Relaxed surfaces of GaAlAs2 (I-42d)

Miller indices refer to the conventional cell with roughly a = 5.7 Å, c = 11.3 Å. A slab's termination, or an adsorbate's site, needn't be the most stable one. Unless it was free, the lattice is the bulk crystal's, which may come from another functional.

A (110) slab (6 Al, 12 As and 6 Ga atoms), relaxed in r2SCAN:
24
Lattice="6.949 0 0 -2.3183 6.5509 0 0 0 23.9691" pbc="T T F"
As 3.421 2.492 6.745
As -1.221 5.777 6.744
Ga 3.212 0.182 7.429
Al 5.526 3.463 7.446
Al 2.411 3.212 8.872
Ga -2.232 6.487 8.884
As 0.092 2.397 9.002
As 2.399 5.668 8.999
As 3.538 2.41 10.937
As -1.093 5.688 10.946
Ga -1.084 3.224 11.025
Al 1.232 6.497 11.018
Ga 2.39 3.224 12.944
As 0.063 2.41 13.032
As 2.382 5.688 13.023
Al -2.243 6.497 12.951
As 3.566 2.397 14.967
As -1.076 5.668 14.97
Al -1.064 3.212 15.097
Ga 1.243 6.487 15.085
Ga 6.687 0.182 16.54
Al 2.051 3.463 16.523
As -0.053 2.492 17.225
As 2.253 5.777 17.225

A (102) slab (12 Al, 24 As and 12 Ga atoms), relaxed in r2SCAN:
48
Lattice="5.6727 0 0 0 16.0473 0 0 0 23.9707" pbc="T T F"
As 4.175 6.017 6.743
As 4.194 10.035 6.749
As 4.174 1.999 6.75
As 4.195 14.041 6.756
Ga 5.355 0.005 7.442
Al 5.345 4.013 7.423
Al 5.346 8.017 7.43
Ga 5.358 12.034 7.451
Ga 2.943 2.01 8.892
Ga 2.947 6.018 8.886
Al 2.951 10.026 8.873
Al 2.945 14.043 8.882
As 1.526 0.002 9.011
As 1.515 4.013 8.994
As 1.525 8.023 8.988
As 1.535 12.034 9.008
As 4.335 6.017 10.949
As 4.33 10.031 10.938
As 4.334 14.044 10.941
Al 0.092 0.001 11.027
As 4.337 2.007 10.952
Al 0.091 4.013 11.019
Ga 0.09 8.025 11.015
Ga 0.091 12.036 11.024
Al 2.928 10.032 12.944
Ga 2.927 14.044 12.947
As 1.494 0.002 13.033
Ga 2.927 2.008 12.956
As 1.498 4.016 13.022
Al 2.927 6.02 12.952
As 1.5 8.026 13.018
As 1.497 12.036 13.029
As 4.361 2.01 14.982
As 4.352 6.019 14.976
As 4.362 10.031 14.959
As 4.372 14.046 14.963
Al 0.115 0.007 15.098
Ga 0.111 4.015 15.084
Ga 0.106 8.023 15.078
Al 0.109 12.037 15.089
Al 2.509 2.015 16.54
Al 2.508 6.019 16.548
Ga 2.519 10.028 16.529
Ga 2.521 14.046 16.52
As 1.339 4.015 17.228
As 1.337 8.034 17.22
As 1.359 12.039 17.215
As 1.357 16.045 17.222

A (211) slab (10 Al, 20 As and 10 Ga atoms), relaxed in r2SCAN with the first 14 atoms held:
40
Lattice="6.949 0 0 0.0029 10.6136 0 0 0 26.0088" pbc="T T F"
As 2.317 2.275 10.993
Al 3.477 8.34 11.303
As 1.162 9.098 11.611
Al 2.318 4.549 11.922
As 0.003 5.307 12.231
Ga 1.159 0.759 12.541
As 5.792 1.517 12.851
Ga 0.003 7.582 13.159
As 4.636 8.34 13.469
Al 5.793 3.791 13.778
As 3.477 4.549 14.087
Al 4.634 0.001 14.397
As 2.318 0.758 14.707
Ga 3.477 6.824 15.016
As 2.119 3.827 7.054
Al 4.031 2.578 7.712
As 0.99 10.578 7.666
Ga 3.313 0.189 8.037
As 6.81 6.853 8.297
Ga 1.947 5.711 8.519
Al 1.13 2.201 8.698
As 5.835 3.077 9.217
Al 0.108 9.059 9.358
As 4.701 9.803 9.785
Ga 5.841 5.41 10.001
As 3.49 6.07 10.385
Ga 4.65 1.485 10.702
As 1.182 7.631 15.255
Ga 2.362 3.013 15.686
As 0.05 3.865 16.003
Al 1.205 9.815 16.335
As 5.767 0.061 16.649
Al 0.223 6.182 16.918
Ga 5.396 2.452 17.137
As 4.83 6.823 17.133
Ga 4.219 9.081 17.667
As 3.248 2.992 18.042
Al 3.195 5.43 18.172
As 2.051 9.215 18.643
As 1.397 6.802 19.021

A (101) slab (12 Al, 24 As and 12 Ga atoms), relaxed in r2SCAN:
48
Lattice="5.6727 0 0 0 12.6877 0 0 0 29.1623" pbc="T T F"
As 4.903 11.438 7.195
As 4.298 7.04 7.93
As 1.087 0.327 8.148
Ga 1.692 3.011 8.084
Ga 5.465 9.213 8.115
Al 2.99 11.545 8.874
Al 5.524 5.133 8.965
As 4.115 3.107 9.352
As 1.684 9.54 9.562
Al 3.018 7.528 10.003
Al 5.61 1.23 10.161
As 1.498 5.685 10.71
As 4.247 12.065 10.908
Ga 2.897 3.774 11.396
Ga 0.099 10.171 11.421
As 1.431 1.905 12.034
As 4.33 8.233 11.983
Ga 0.074 6.344 12.625
Ga 2.838 0.017 12.769
As 4.313 4.447 13.292
As 1.448 10.786 13.367
Al 2.887 8.87 13.888
Al 0.049 2.55 13.959
As 1.474 6.959 14.532
As 4.311 0.658 14.63
Al 2.886 5.066 15.204
Al 0.051 11.434 15.274
As 4.284 9.519 15.796
As 1.477 3.169 15.871
Ga 0.002 7.6 16.393
Ga 2.911 1.273 16.537
As 4.267 5.712 17.128
As 1.494 12.072 17.179
Ga 2.935 10.134 17.742
Ga 0.061 3.843 17.767
As 1.411 8.24 18.255
As 4.334 1.932 18.452
Al 2.774 6.386 19.001
Al 0.182 0.089 19.159
As 4.521 10.765 19.6
As 1.279 4.51 19.81
Al 2.688 2.484 20.198
Al 0.153 8.759 20.288
As 3.924 7.289 21.015
Ga 2.628 11.092 21.047
Ga 4.528 4.606 21.078
As 1.461 0.576 21.232
As 2.067 8.867 21.967
